Relaxed structures from a DFT study of interstitial H in amorphous In-Zn oxide (In:Zn = 1:1)

They can include metastable forms and reference structures, such as a clean host or a free molecule. Learned potentials proposed many of the starting structures, and made any amorphous part.

A periodic cell (HIn36O90Zn36, charge +1), relaxed in HSE06:
163
Lattice="12.6765 0 0 0 12.6765 0 0 0 12.6765" pbc="T T T"
O 12.627 1.602 0.003
In 7.752 3.24 0.104
Zn 12.536 10.941 0.11
O 11.527 9.188 0.214
O 11.67 5.02 0.273
Zn 1.79 1.771 0.493
In 0.993 5.287 0.88
O 0.879 7.44 0.9
Zn 7.141 10.306 0.888
O 5.637 6.64 0.979
In 4.305 5.011 1.126
Zn 7.58 6.378 1.422
O 3.45 9.866 1.377
O 9.731 0.313 1.599
Zn 11.677 0.986 1.62
O 8.326 4.633 1.596
Zn 2.412 8.251 1.701
O 8.929 9.673 1.706
In 4.007 11.923 1.734
O 4.876 1.23 1.753
O 1.749 3.3 1.826
Zn 10.292 4.881 1.81
Zn 11.917 8.072 1.807
O 12.299 11.742 1.841
O 2.327 0.481 1.859
O 7.518 2.17 1.938
O 10.975 2.937 1.892
O 6.185 11.325 2.154
Zn 6.683 0.535 2.316
O 10.454 6.83 2.337
O 3.36 6.575 2.436
In 10.375 11.134 2.455
Zn 9.384 2.036 2.63
Zn 3.389 2.379 2.641
Zn 5.207 7.441 2.675
O 4.783 3.94 2.856
O 0.501 5.542 2.857
Zn 1.031 12.509 3.036
Zn 6.925 3.561 3.188
In 0.102 3.45 3.304
O 7.431 7.1 3.255
In 9.225 8.318 3.317
O 11.224 9.303 3.287
O 1.712 8.598 3.548
O 12.491 1.39 3.623
Zn 11.522 6.24 3.884
O 5.043 8.833 3.921
Zn 3.232 9.747 3.895
O 4 11.558 3.87
O 10.979 4.409 4.069
In 1.958 6.457 4.101
In 6.294 10.59 4.121
O 8.575 2.637 4.334
Zn 0.174 9.586 4.327
O 10.26 12.051 4.335
O 6.669 0.121 4.354
O 3.363 2.02 4.565
O 0.769 11.474 4.643
Zn 4.539 4.628 4.698
O 8.229 9.812 4.66
In 4.757 0.652 4.914
O 6.48 4.511 4.888
O 1.254 4.179 5.023
In 7.828 6.061 5.052
O 0.085 6.833 5.221
O 9.608 7.275 5.185
In 11.848 0.4 5.358
O 3.725 6.29 5.402
In 7.979 1.179 5.668
In 10.081 3.555 5.651
In 9.553 10.98 5.919
In 4.771 8.265 5.964
O 2.936 9.421 5.957
In 2.101 2.727 6.136
O 5.717 10.268 6.135
Zn 11.242 7.834 6.249
O 12.597 9.243 6.249
In 2.179 11.44 6.151
O 1.033 0.969 6.343
O 10.14 1.592 6.286
O 6.755 7.414 6.33
Zn 8.28 8.537 6.266
H 4.61 11.333 6.323
Zn 0.311 5.282 6.395
O 6.194 2 6.507
O 8.671 4.787 6.593
O 4.113 12.181 6.557
O 3.847 3.678 6.78
Zn 1.574 8.289 6.814
Zn 6.861 3.949 6.851
O 8.154 12.189 6.942
O 11.494 4.279 7.108
O 11.057 11.984 7.06
O 9.738 9.32 7.195
O 1.659 6.259 7.472
Zn 12.086 10.47 7.601
In 3.668 5.586 7.67
In 6.523 11.132 7.784
O 1.161 11.418 7.916
In 4.767 2.219 8.006
Zn 9.971 5.532 8.007
O 4.473 7.574 7.961
O 11.413 7.032 8.06
O 5.883 5.032 8.154
In 9.891 0.714 8.255
In 1.102 0.82 8.443
O 1.434 2.995 8.387
In 6.541 7.209 8.487
O 3.264 1.004 8.639
O 8.421 2.168 8.708
O 8.625 6.867 8.791
O 1.711 8.666 8.78
In 12.112 3.468 8.938
Zn 0.534 7.074 8.897
O 6.693 9.375 8.877
In 10.188 8.359 9.143
O 11.763 1.388 9.183
Zn 3.624 8.693 9.291
O 11.758 9.928 9.45
O 6.174 12.147 9.524
O 10.49 4.597 9.719
O 3.558 5.018 9.79
In 1.232 10.441 9.813
Zn 7.172 1.153 9.867
O 5.51 2.455 9.881
O 9.119 12.457 9.946
O 3.45 10.569 9.988
Zn 9.187 3.201 10.116
In 5.722 4.511 10.318
Zn 10.4 11.04 10.306
O 1.303 12.57 10.359
In 3.476 12.665 10.384
In 2.277 3.522 10.47
O 6.323 6.556 10.484
O 9.106 9.534 10.494
In 7.165 10.532 10.61
O 0.284 3.844 10.816
O 0.714 6.736 10.774
In 8.494 6.303 10.856
Zn 12.298 0.689 11.027
O 7.83 4.358 10.977
Zn 2.688 6.449 11.045
O 10.406 7.192 11.019
Zn 11.682 5.656 11.081
O 3.799 7.987 11.184
O 3.065 1.962 11.618
O 11.164 11.998 11.792
O 7.132 1.365 11.885
O 9.684 2.417 11.898
Zn 0.353 8.286 11.881
O 1.33 10.004 11.857
Zn 5.748 7.663 11.963
In 3.753 9.968 12.003
O 5.931 9.599 12.11
In 9.2 0.336 12.159
O 4.308 12.184 12.223
O 8.17 11.242 12.271
In 5.088 1.68 12.361
O 2.702 5.046 12.421
In 9.583 8.83 12.425
Zn 11.436 3.13 12.512
O 5.516 3.796 12.463
O 8.066 7.446 12.569

A periodic cell (HIn36O90Zn36, charge +1), relaxed in r2SCAN:
163
Lattice="12.6765 0 0 0 12.6765 0 0 0 12.6765" pbc="T T T"
O 12.645 1.507 0.058
O 11.854 4.939 0.084
Zn 12.519 10.936 0.105
O 11.559 9.181 0.175
Zn 1.813 1.755 0.487
O 8.662 5.008 0.591
Zn 7.075 10.243 0.815
In 1.09 5.272 0.86
O 0.921 7.438 0.878
O 5.672 6.566 1.004
In 4.349 4.931 1.162
Zn 10.422 5.011 1.445
Zn 7.653 6.43 1.393
O 3.475 9.792 1.458
O 9.598 0.359 1.646
Zn 11.613 1.006 1.648
Zn 2.456 8.158 1.743
O 8.905 9.692 1.72
O 10.945 3.028 1.78
O 1.778 3.259 1.833
Zn 11.961 8.07 1.796
O 12.231 11.756 1.824
O 2.363 0.45 1.872
O 7.501 2.379 1.904
In 4.024 11.834 1.858
O 4.976 1.125 2.042
O 6.194 11.285 2.145
O 10.473 6.826 2.207
Zn 6.913 0.517 2.315
O 3.372 6.484 2.487
In 10.318 11.136 2.486
Zn 9.392 2.219 2.603
Zn 3.319 2.327 2.716
Zn 5.259 7.343 2.712
O 0.411 5.528 2.782
O 4.756 3.849 2.945
Zn 1.014 12.46 2.997
O 7.464 7.023 3.225
In 0.063 3.446 3.253
In 9.263 8.287 3.321
O 11.252 9.298 3.261
Zn 6.761 3.404 3.409
O 12.459 1.364 3.561
O 1.706 8.526 3.57
Zn 11.391 6.174 3.896
O 5.062 8.772 3.905
Zn 3.247 9.621 3.911
O 11.014 4.3 4.131
In 1.894 6.359 4.114
In 6.407 10.472 4.081
O 3.903 11.502 4.068
O 6.809 0.028 4.284
O 8.54 2.629 4.323
Zn 0.188 9.556 4.331
O 10.203 12.042 4.375
O 3.327 1.836 4.578
O 8.298 9.724 4.634
O 0.812 11.435 4.628
In 4.899 0.615 4.812
Zn 4.542 4.651 4.756
O 1.294 4.224 4.944
O 6.493 4.609 4.92
O 9.815 7.051 5.006
In 7.902 6.159 5.152
O 0.061 6.78 5.201
In 11.88 0.33 5.324
O 3.719 6.287 5.448
In 8.11 1.064 5.629
In 10.048 3.542 5.704
In 9.569 10.852 5.944
In 2.073 2.723 6.048
In 4.764 8.202 5.987
O 2.982 9.423 5.987
In 2.449 11.542 6.018
O 5.972 10.07 6.106
O 12.551 9.169 6.235
O 1.09 0.897 6.271
O 10.199 1.547 6.269
Zn 11.144 7.8 6.253
O 6.332 2.038 6.36
Zn 0.27 5.26 6.387
O 6.752 7.389 6.394
O 3.889 3.623 6.671
O 8.662 4.783 6.676
Zn 7.692 9.05 6.748
Zn 1.571 8.284 6.782
O 4.376 12.575 6.769
Zn 6.853 3.942 6.853
O 11.085 11.897 7.049
O 8.108 12.109 6.965
O 11.465 4.282 7.136
O 9.599 9.148 7.163
O 1.655 6.22 7.457
In 3.671 5.531 7.643
Zn 12.249 10.472 7.551
In 4.714 1.91 7.662
In 6.086 11.382 7.671
O 1.36 11.392 7.825
O 4.475 7.537 8.023
O 1.365 2.975 8.144
O 5.858 5.037 8.138
Zn 9.943 5.519 8.075
O 11.395 7.005 8.085
In 9.888 0.611 8.218
In 1.092 0.762 8.378
In 6.544 7.118 8.544
O 8.448 2.1 8.641
O 6.737 9.492 8.663
O 1.7 8.635 8.764
In 12.111 3.405 8.915
O 8.599 6.786 8.941
Zn 0.534 7.037 8.865
O 3.205 1.358 9.005
O 11.76 1.29 9.138
In 10.139 8.319 9.137
Zn 3.593 8.62 9.332
O 11.793 9.955 9.39
O 5.611 2.462 9.556
O 5.996 12.233 9.559
Zn 7.284 1.049 9.841
O 10.558 4.574 9.774
O 3.537 4.883 9.759
In 1.25 10.422 9.79
O 9.014 12.394 9.928
Zn 9.221 3.17 10.006
O 3.469 10.539 10.002
H 4.903 2.072 10.086
In 2.376 3.191 10.203
Zn 10.431 11.043 10.239
In 5.672 4.529 10.283
O 1.307 12.545 10.333
O 9.126 9.57 10.436
In 7.188 10.552 10.476
In 3.49 12.595 10.503
O 6.278 6.534 10.562
O 7.752 4.249 10.719
O 0.42 3.447 10.756
O 0.72 6.684 10.75
Zn 12.32 0.693 11.019
Zn 11.646 5.747 11.027
Zn 2.698 6.319 11.018
In 8.464 6.2 11.076
O 10.35 7.204 11.092
O 3.74 7.922 11.213
O 3.219 1.888 11.704
O 9.723 2.35 11.788
O 11.148 11.991 11.754
O 7.097 1.314 11.861
Zn 0.403 8.265 11.862
O 1.354 10.013 11.867
Zn 5.752 7.678 12.016
O 5.881 9.625 12.001
In 3.708 9.906 12.051
In 9.202 0.29 12.163
O 8.15 11.191 12.242
Zn 11.521 3.063 12.356
O 5.532 3.692 12.436
O 2.801 5.022 12.446
In 9.572 8.909 12.414
O 4.327 12.124 12.369
In 7.774 3.237 12.621
O 7.926 7.663 12.554
In 5.133 1.554 12.661

A periodic cell (HIn36O90Zn36, charge +1), relaxed in HSE06:
163
Lattice="12.6765 0 0 0 12.6765 0 0 0 12.6765" pbc="T T T"
In 7.728 3.222 0.07
Zn 12.536 10.905 0.097
O 11.706 4.951 0.191
O 11.578 9.138 0.178
Zn 1.808 1.753 0.502
Zn 7.107 10.296 0.805
In 1.007 5.242 0.853
O 0.929 7.402 0.888
O 5.667 6.629 0.974
In 4.349 5.002 1.1
O 3.491 9.764 1.393
Zn 7.626 6.361 1.451
O 9.731 0.278 1.593
Zn 11.703 0.946 1.624
O 8.324 4.58 1.597
O 8.931 9.677 1.632
Zn 2.459 8.149 1.743
O 2.283 0.35 1.779
O 1.769 3.245 1.847
Zn 10.326 4.865 1.782
Zn 11.963 8.018 1.791
O 12.286 11.703 1.826
In 3.951 11.812 1.818
O 7.494 2.102 1.883
O 10.978 2.914 1.85
O 4.859 1.114 1.976
O 10.452 6.81 2.227
O 6.126 11.23 2.167
Zn 6.744 0.436 2.347
O 3.426 6.508 2.533
In 10.374 11.099 2.458
Zn 9.39 2.01 2.577
Zn 3.393 2.435 2.696
Zn 5.281 7.438 2.677
O 4.848 3.912 2.8
O 0.446 5.512 2.805
Zn 1.037 12.436 3.036
Zn 7.071 3.585 3.178
O 7.435 7.147 3.245
O 11.254 9.271 3.241
In 0.084 3.428 3.285
In 9.264 8.31 3.296
O 12.505 1.356 3.597
O 1.707 8.531 3.562
Zn 11.434 6.229 3.933
O 5.035 8.819 3.922
Zn 3.221 9.645 3.939
O 10.983 4.354 4.05
In 1.912 6.363 4.105
In 6.418 10.464 4.098
O 3.779 11.546 4.058
O 6.724 0.009 4.329
O 8.595 2.596 4.28
Zn 0.181 9.558 4.326
O 10.268 12.014 4.341
O 3.37 1.932 4.549
Zn 4.687 4.88 4.47
O 8.321 9.771 4.599
O 0.793 11.428 4.663
In 4.821 0.601 4.815
O 6.579 4.644 4.804
O 1.269 4.191 4.972
O 9.825 7.099 4.998
In 7.924 6.212 5.131
O 0.125 6.797 5.22
In 11.892 0.336 5.328
O 3.75 6.259 5.43
In 8.049 1.115 5.617
In 10.059 3.549 5.642
In 9.56 10.911 5.92
In 4.755 8.218 5.978
O 2.974 9.426 6.001
In 2.417 11.537 6.045
In 2.114 2.721 6.059
O 5.975 10.075 6.108
O 12.538 9.189 6.231
O 1.139 0.888 6.273
O 10.174 1.569 6.255
Zn 11.13 7.845 6.256
O 6.342 2.071 6.418
Zn 0.303 5.26 6.401
O 6.75 7.418 6.362
O 8.677 4.794 6.608
Zn 6.83 3.979 6.776
Zn 1.546 8.277 6.77
Zn 7.707 9.067 6.76
O 4.367 12.574 6.77
O 3.845 3.551 6.854
O 8.104 12.147 6.922
O 11.078 11.941 7.04
O 11.466 4.279 7.102
O 9.609 9.22 7.157
O 1.685 6.204 7.477
Zn 12.22 10.499 7.541
In 3.694 5.498 7.639
In 6.113 11.395 7.644
In 4.73 1.871 7.712
O 1.333 11.397 7.839
Zn 9.973 5.525 8.009
O 4.461 7.533 7.987
O 5.893 5.053 8.135
O 11.397 7.025 8.061
In 9.888 0.659 8.209
O 1.33 2.939 8.163
In 1.082 0.768 8.377
In 6.518 7.137 8.483
O 6.761 9.492 8.648
O 8.473 2.128 8.717
O 1.678 8.64 8.75
O 8.607 6.856 8.812
In 12.095 3.425 8.908
Zn 0.532 7.027 8.866
O 3.195 1.331 9.034
O 11.757 1.326 9.145
In 10.168 8.371 9.112
Zn 3.567 8.619 9.303
O 11.764 9.96 9.378
O 6.062 12.218 9.509
O 5.602 2.492 9.574
O 10.521 4.577 9.74
O 3.571 4.88 9.783
In 1.236 10.411 9.779
Zn 7.295 1.041 9.856
O 9.074 12.402 9.908
O 3.457 10.55 10
H 4.899 2.121 10.116
Zn 9.202 3.186 10.104
In 2.359 3.211 10.167
In 5.712 4.535 10.291
Zn 10.41 11.023 10.283
O 1.257 12.529 10.322
O 6.317 6.551 10.488
O 9.113 9.525 10.526
In 7.19 10.552 10.46
In 3.389 12.604 10.549
O 0.433 3.662 10.716
O 0.718 6.682 10.75
In 8.5 6.277 10.848
O 7.814 4.334 10.936
Zn 12.28 0.682 11.008
Zn 11.686 5.659 11.05
Zn 2.685 6.307 11.01
O 10.408 7.18 10.991
O 3.76 7.913 11.172
O 3.196 1.909 11.692
O 7.047 1.391 11.82
O 1.353 9.995 11.833
O 11.146 11.979 11.777
O 9.662 2.373 11.886
Zn 0.435 8.247 11.872
Zn 5.751 7.641 11.966
O 5.949 9.566 11.99
In 3.768 9.89 12.009
In 9.207 0.301 12.168
O 7.993 11.356 12.199
O 4.32 12.103 12.334
O 5.513 3.724 12.413
In 9.635 8.735 12.429
Zn 11.439 3.069 12.494
O 2.749 5.074 12.492
In 5.115 1.563 12.627
O 8.085 7.389 12.568
O 12.643 1.558 12.673

A periodic cell (HIn36O90Zn36, charge +1), relaxed in r2SCAN:
163
Lattice="12.6765 0 0 0 12.6765 0 0 0 12.6765" pbc="T T T"
O 12.627 1.494 0.06
O 11.881 4.948 0.07
O 11.525 9.174 0.188
Zn 12.452 10.938 0.162
Zn 1.799 1.755 0.48
O 8.681 5.035 0.588
Zn 7.046 10.257 0.813
In 1.109 5.261 0.88
O 0.907 7.431 0.919
O 5.679 6.588 1.014
In 4.372 4.939 1.185
Zn 10.446 5.033 1.434
Zn 7.657 6.445 1.398
O 3.506 9.813 1.486
Zn 11.565 1.034 1.641
O 9.552 0.387 1.65
Zn 2.456 8.184 1.731
O 8.871 9.693 1.743
O 10.96 3.054 1.792
O 1.778 3.251 1.843
Zn 11.944 8.088 1.822
O 12.15 11.786 1.85
In 4.046 11.889 1.834
O 2.351 0.442 1.86
O 4.968 1.183 1.906
O 7.518 2.444 1.938
O 6.189 11.323 2.134
O 10.488 6.826 2.242
Zn 6.876 0.58 2.26
O 3.387 6.508 2.492
In 10.238 11.17 2.52
Zn 9.399 2.264 2.616
Zn 3.342 2.301 2.702
Zn 5.275 7.374 2.714
O 0.426 5.524 2.802
Zn 0.971 12.49 2.949
O 4.739 3.849 2.989
O 7.475 7.016 3.241
In 0.083 3.446 3.274
In 9.256 8.293 3.338
O 11.225 9.335 3.272
Zn 6.774 3.449 3.422
O 12.445 1.375 3.585
O 1.711 8.55 3.564
Zn 11.42 6.183 3.924
O 5.086 8.793 3.915
Zn 3.28 9.633 3.871
In 1.921 6.361 4.098
In 6.402 10.525 4.084
O 3.969 11.542 4.076
O 6.834 0.077 4.244
O 11.057 4.312 4.172
O 8.575 2.663 4.349
Zn 0.188 9.587 4.302
O 10.139 12.097 4.411
O 3.271 1.715 4.56
O 8.298 9.754 4.633
O 0.792 11.465 4.578
Zn 4.552 4.682 4.777
In 5.004 0.753 4.915
O 6.501 4.625 4.935
O 1.327 4.206 4.966
O 9.827 7.056 5.02
In 7.904 6.18 5.183
O 0.122 6.792 5.228
In 11.872 0.332 5.332
O 3.721 6.308 5.462
In 8.177 1.049 5.589
In 10.067 3.557 5.731
In 2.535 11.699 5.787
In 4.755 8.245 6.004
O 2.967 9.457 5.965
In 9.576 10.843 5.963
In 2.117 2.693 6.056
O 5.978 10.103 6.11
O 12.515 9.182 6.2
O 1.125 0.828 6.305
O 10.233 1.558 6.301
O 6.342 2.012 6.35
Zn 11.125 7.805 6.268
Zn 0.306 5.242 6.396
O 6.744 7.41 6.418
Zn 1.538 8.219 6.637
O 3.921 3.602 6.672
O 8.666 4.792 6.69
Zn 6.87 3.924 6.85
Zn 7.668 9.075 6.805
O 4.41 12.626 6.797
O 8.127 12.126 6.968
O 11.125 11.89 7.069
O 11.469 4.322 7.159
O 9.591 9.152 7.186
O 1.666 6.265 7.463
In 3.673 5.529 7.642
Zn 12.227 10.415 7.569
O 1.518 11.248 7.66
In 6.088 11.422 7.67
In 4.788 1.971 7.824
H 2.01 10.414 7.821
O 4.464 7.551 8.036
O 1.345 3 8.091
O 5.851 5.021 8.117
Zn 9.949 5.518 8.095
O 11.4 7.035 8.1
In 9.855 0.61 8.238
In 1.08 0.783 8.379
In 6.521 7.08 8.56
O 8.439 2.113 8.656
O 1.674 8.772 8.691
O 6.733 9.531 8.665
Zn 0.555 7.115 8.85
O 3.109 1.324 8.937
In 12.124 3.42 8.926
O 8.582 6.772 8.952
O 11.748 1.297 9.131
In 10.11 8.297 9.157
Zn 3.56 8.631 9.333
O 11.799 9.982 9.411
O 5.937 12.241 9.577
O 5.513 2.399 9.712
O 3.514 4.896 9.744
O 10.574 4.582 9.793
Zn 7.14 1.197 9.857
O 8.969 12.375 9.93
Zn 9.239 3.164 10.023
In 1.166 10.396 9.983
O 3.387 10.542 10.009
In 2.433 3.151 10.168
Zn 10.405 11.056 10.236
O 1.261 12.493 10.244
In 5.675 4.425 10.259
O 9.122 9.572 10.422
In 3.613 12.614 10.398
In 7.204 10.597 10.466
O 6.248 6.474 10.567
O 0.465 3.406 10.742
O 7.771 4.234 10.735
O 0.729 6.737 10.73
Zn 12.32 0.694 11.013
Zn 11.653 5.78 11.023
Zn 2.716 6.309 11.014
In 8.449 6.189 11.094
O 10.334 7.21 11.103
O 3.714 7.951 11.21
O 3.14 1.854 11.698
O 11.139 11.993 11.748
O 9.745 2.354 11.799
O 7.133 1.307 11.911
Zn 0.372 8.241 11.919
Zn 5.746 7.67 11.993
O 5.888 9.626 11.981
O 1.338 10.003 12.01
In 3.732 9.938 12.065
In 9.179 0.3 12.151
Zn 11.546 3.074 12.338
O 8.192 11.15 12.256
O 4.319 12.114 12.316
In 9.53 8.949 12.419
In 5.102 1.612 12.499
O 5.551 3.724 12.471
O 2.823 5.051 12.472
O 7.91 7.671 12.548
In 7.782 3.253 12.645

A periodic cell (HIn36O90Zn36, charge +1), relaxed in HSE06:
163
Lattice="12.6765 0 0 0 12.6765 0 0 0 12.6765" pbc="T T T"
O 12.625 1.505 0.046
O 11.884 4.945 0.08
O 11.515 9.153 0.177
Zn 12.444 10.921 0.153
Zn 1.792 1.766 0.493
O 8.664 4.997 0.644
Zn 7.057 10.297 0.811
In 1.102 5.258 0.896
O 0.911 7.423 0.927
O 5.68 6.599 1.019
In 4.385 4.957 1.176
Zn 10.44 5.027 1.448
Zn 7.655 6.439 1.401
O 3.501 9.828 1.457
O 9.597 0.373 1.634
Zn 11.582 1.017 1.635
Zn 2.457 8.189 1.737
O 8.892 9.694 1.722
O 10.966 3.047 1.818
Zn 11.937 8.075 1.812
O 12.173 11.768 1.846
In 4.032 11.892 1.821
O 2.353 0.443 1.865
O 4.948 1.183 1.855
O 7.516 2.423 1.94
O 1.771 3.253 1.852
O 6.171 11.319 2.156
Zn 6.82 0.592 2.282
O 10.491 6.817 2.262
O 3.401 6.521 2.509
In 10.266 11.158 2.506
Zn 9.395 2.226 2.613
Zn 3.359 2.313 2.696
Zn 5.279 7.377 2.729
O 0.441 5.516 2.815
O 4.759 3.873 2.961
Zn 0.975 12.487 2.958
O 7.492 7.029 3.247
In 0.087 3.442 3.287
In 9.265 8.301 3.334
O 11.229 9.323 3.258
Zn 6.787 3.454 3.419
O 12.454 1.374 3.597
O 1.722 8.556 3.568
Zn 11.425 6.179 3.945
O 5.096 8.807 3.928
Zn 3.288 9.638 3.884
In 1.928 6.368 4.088
In 6.416 10.525 4.094
O 3.927 11.563 4.087
O 11.079 4.307 4.2
O 6.806 0.089 4.265
Zn 0.185 9.588 4.3
O 8.573 2.656 4.353
O 10.195 12.054 4.393
O 3.327 1.78 4.564
O 8.306 9.769 4.617
O 0.799 11.461 4.588
Zn 4.56 4.693 4.759
In 4.976 0.717 4.947
O 6.508 4.644 4.927
O 1.334 4.185 4.969
O 9.824 7.072 5.021
In 7.909 6.195 5.184
O 0.155 6.794 5.233
In 11.879 0.321 5.325
O 3.72 6.306 5.463
In 8.133 1.085 5.62
In 10.071 3.549 5.733
In 2.52 11.661 5.813
In 4.762 8.247 6.006
O 2.975 9.446 5.969
In 9.561 10.869 5.951
In 2.131 2.686 6.054
O 5.981 10.112 6.111
O 12.51 9.183 6.197
O 1.149 0.816 6.301
O 10.216 1.552 6.284
Zn 11.112 7.825 6.276
O 6.322 2.022 6.372
Zn 0.321 5.23 6.388
O 6.748 7.416 6.416
Zn 1.527 8.203 6.617
O 3.908 3.596 6.719
O 8.674 4.795 6.669
Zn 6.858 3.946 6.841
Zn 7.671 9.079 6.822
O 4.403 12.617 6.82
O 8.119 12.135 6.943
O 11.117 11.905 7.058
O 11.474 4.317 7.16
O 9.593 9.189 7.188
O 1.671 6.254 7.479
In 3.672 5.53 7.647
Zn 12.199 10.417 7.563
O 1.501 11.23 7.665
In 6.1 11.417 7.672
In 4.775 1.962 7.84
H 1.949 10.372 7.824
O 4.465 7.552 8.026
O 1.342 2.977 8.075
O 5.846 5.035 8.12
Zn 9.956 5.515 8.092
O 11.384 7.052 8.103
In 9.87 0.624 8.229
In 1.075 0.789 8.364
In 6.512 7.079 8.553
O 8.461 2.112 8.665
O 1.674 8.783 8.677
O 6.74 9.518 8.666
Zn 0.548 7.128 8.844
In 12.135 3.422 8.918
O 8.572 6.78 8.939
O 3.102 1.316 8.955
O 11.76 1.309 9.115
In 10.091 8.299 9.155
Zn 3.552 8.638 9.325
O 11.799 9.973 9.407
O 6.008 12.219 9.559
O 5.52 2.409 9.698
Zn 7.148 1.191 9.847
O 10.585 4.568 9.781
O 3.52 4.884 9.751
O 9.026 12.388 9.917
Zn 9.239 3.166 10.044
In 1.156 10.384 9.976
O 3.371 10.556 10.021
In 2.434 3.149 10.145
Zn 10.409 11.045 10.249
O 1.238 12.485 10.223
In 5.683 4.424 10.251
O 9.122 9.563 10.442
In 3.494 12.621 10.448
In 7.204 10.591 10.463
O 6.248 6.472 10.553
O 0.488 3.427 10.713
O 0.724 6.739 10.722
O 7.774 4.246 10.754
Zn 12.306 0.701 11.003
Zn 11.655 5.765 11.024
Zn 2.712 6.304 11.021
In 8.436 6.194 11.068
O 10.317 7.188 11.087
O 3.716 7.956 11.197
O 3.131 1.861 11.692
O 9.732 2.35 11.816
O 11.145 11.995 11.751
O 7.126 1.326 11.903
Zn 0.385 8.233 11.927
Zn 5.757 7.667 11.988
O 5.902 9.624 11.98
In 3.756 9.935 12.049
O 1.327 9.997 11.987
In 9.187 0.303 12.142
O 8.167 11.19 12.231
O 4.298 12.114 12.303
Zn 11.518 3.073 12.387
In 9.535 8.91 12.416
In 5.101 1.618 12.464
O 5.542 3.728 12.458
O 2.82 5.087 12.51
O 7.923 7.641 12.537
In 7.767 3.25 12.653

A periodic cell (HIn36O90Zn36, charge -1), relaxed in r2SCAN:
163
Lattice="12.6765 0 0 0 12.6765 0 0 0 12.6765" pbc="T T T"
O 12.671 1.51 0.081
O 11.895 4.958 0.093
Zn 12.543 10.943 0.083
O 11.561 9.189 0.161
Zn 1.848 1.735 0.51
O 8.694 5.036 0.6
Zn 7.097 10.297 0.836
In 1.13 5.265 0.874
O 0.923 7.435 0.856
O 5.699 6.591 1.01
In 4.397 4.936 1.188
Zn 7.675 6.451 1.387
O 3.504 9.797 1.389
Zn 10.454 5.016 1.456
O 9.688 0.406 1.607
Zn 11.638 1.017 1.64
O 4.916 1.221 1.746
Zn 2.472 8.171 1.679
O 8.903 9.702 1.735
In 4.07 11.88 1.731
O 10.962 3.096 1.833
O 1.818 3.263 1.845
Zn 11.959 8.059 1.763
O 12.253 11.729 1.803
O 2.362 0.414 1.906
O 7.52 2.434 1.95
O 6.246 11.39 2.117
O 10.501 6.817 2.233
Zn 6.723 0.674 2.366
In 10.322 11.164 2.437
O 3.389 6.518 2.47
Zn 9.409 2.209 2.61
Zn 3.432 2.329 2.675
Zn 5.287 7.34 2.718
O 0.445 5.541 2.796
O 4.803 3.886 2.976
Zn 0.997 12.455 3.009
O 7.499 7.048 3.215
O 11.223 9.302 3.216
In 0.119 3.441 3.277
In 9.264 8.32 3.314
O 12.434 1.361 3.512
Zn 6.806 3.474 3.457
O 1.692 8.553 3.502
Zn 3.271 9.599 3.809
Zn 11.454 6.199 3.915
O 5.079 8.75 3.911
O 4.09 11.376 3.88
In 1.962 6.343 4.098
In 6.313 10.563 4.084
O 6.613 0.168 4.329
O 8.569 2.678 4.324
O 11.152 4.33 4.259
Zn 0.142 9.524 4.265
O 10.142 12.056 4.318
O 3.398 1.936 4.563
O 8.22 9.745 4.63
O 0.625 11.436 4.601
O 1.385 4.23 4.942
Zn 4.556 4.534 4.864
O 6.516 4.708 4.925
In 4.611 0.389 5.039
O 9.859 7.095 4.984
In 7.936 6.216 5.142
O 0.166 6.808 5.244
In 11.746 0.39 5.296
O 3.738 6.266 5.459
In 7.956 1.158 5.669
In 10.051 3.54 5.725
O 2.899 9.249 5.926
In 9.499 10.896 5.901
In 4.775 8.176 5.979
H 2.89 0.013 6.086
In 2.112 2.696 6.081
O 5.92 10.075 6.133
In 2.103 11.165 6.066
O 12.538 9.211 6.201
O 0.668 1.221 6.325
O 10.075 1.55 6.281
Zn 11.119 7.847 6.262
Zn 0.286 5.189 6.353
O 6.765 7.381 6.424
O 6.501 2.332 6.538
O 3.92 3.63 6.713
O 8.739 4.887 6.662
Zn 1.461 8.085 6.686
Zn 7.677 9.055 6.707
Zn 6.945 4.129 6.925
O 4.967 0.122 7.041
O 10.997 11.898 7.032
O 8.117 12.143 6.96
O 9.598 9.17 7.138
O 11.465 4.29 7.166
O 1.633 6.165 7.489
Zn 12.05 10.412 7.577
In 3.663 5.53 7.672
O 1.105 11.4 7.85
In 6.232 11.361 7.757
In 4.918 2.054 7.871
O 4.469 7.545 8.018
Zn 9.986 5.531 8.095
O 11.396 7.037 8.071
In 9.845 0.617 8.233
O 1.395 3.085 8.16
O 5.854 5.087 8.194
In 1.034 0.788 8.331
In 6.531 7.154 8.599
O 8.466 2.109 8.747
O 1.651 8.655 8.685
O 6.799 9.456 8.69
O 3.129 1.335 8.851
In 12.14 3.419 8.935
Zn 0.529 7.041 8.874
O 8.594 6.774 8.959
In 10.11 8.305 9.143
O 11.727 1.318 9.158
Zn 3.528 8.628 9.275
O 11.752 9.89 9.426
O 6.055 12.177 9.696
O 10.593 4.603 9.797
O 3.533 4.898 9.773
In 1.214 10.438 9.765
Zn 7.174 1.161 9.888
O 5.504 2.384 9.853
O 3.439 10.545 9.899
O 9.023 12.361 9.944
In 2.421 3.142 10.132
Zn 9.28 3.177 10.069
Zn 10.436 11.043 10.248
In 5.689 4.454 10.304
O 1.321 12.556 10.291
In 3.562 12.63 10.336
O 9.12 9.56 10.426
In 7.231 10.573 10.527
O 6.278 6.503 10.6
O 0.741 6.689 10.747
O 0.456 3.412 10.773
O 7.794 4.247 10.755
Zn 12.373 0.722 11.018
Zn 11.661 5.769 11.046
Zn 2.734 6.315 11.01
In 8.47 6.201 11.097
O 10.356 7.213 11.101
O 3.744 7.953 11.168
O 3.13 1.88 11.684
O 11.192 12.006 11.731
O 9.781 2.378 11.837
Zn 0.403 8.269 11.844
O 1.354 10.008 11.83
O 7.189 1.305 11.93
Zn 5.757 7.695 12.014
O 5.909 9.642 12.019
In 3.72 9.948 11.97
In 9.234 0.311 12.143
O 4.281 12.1 12.239
O 8.284 11.138 12.282
In 5.127 1.638 12.353
Zn 11.589 3.081 12.357
In 9.564 8.96 12.412
O 5.584 3.753 12.471
O 2.854 5.08 12.485
O 7.944 7.684 12.555
In 7.803 3.25 12.667
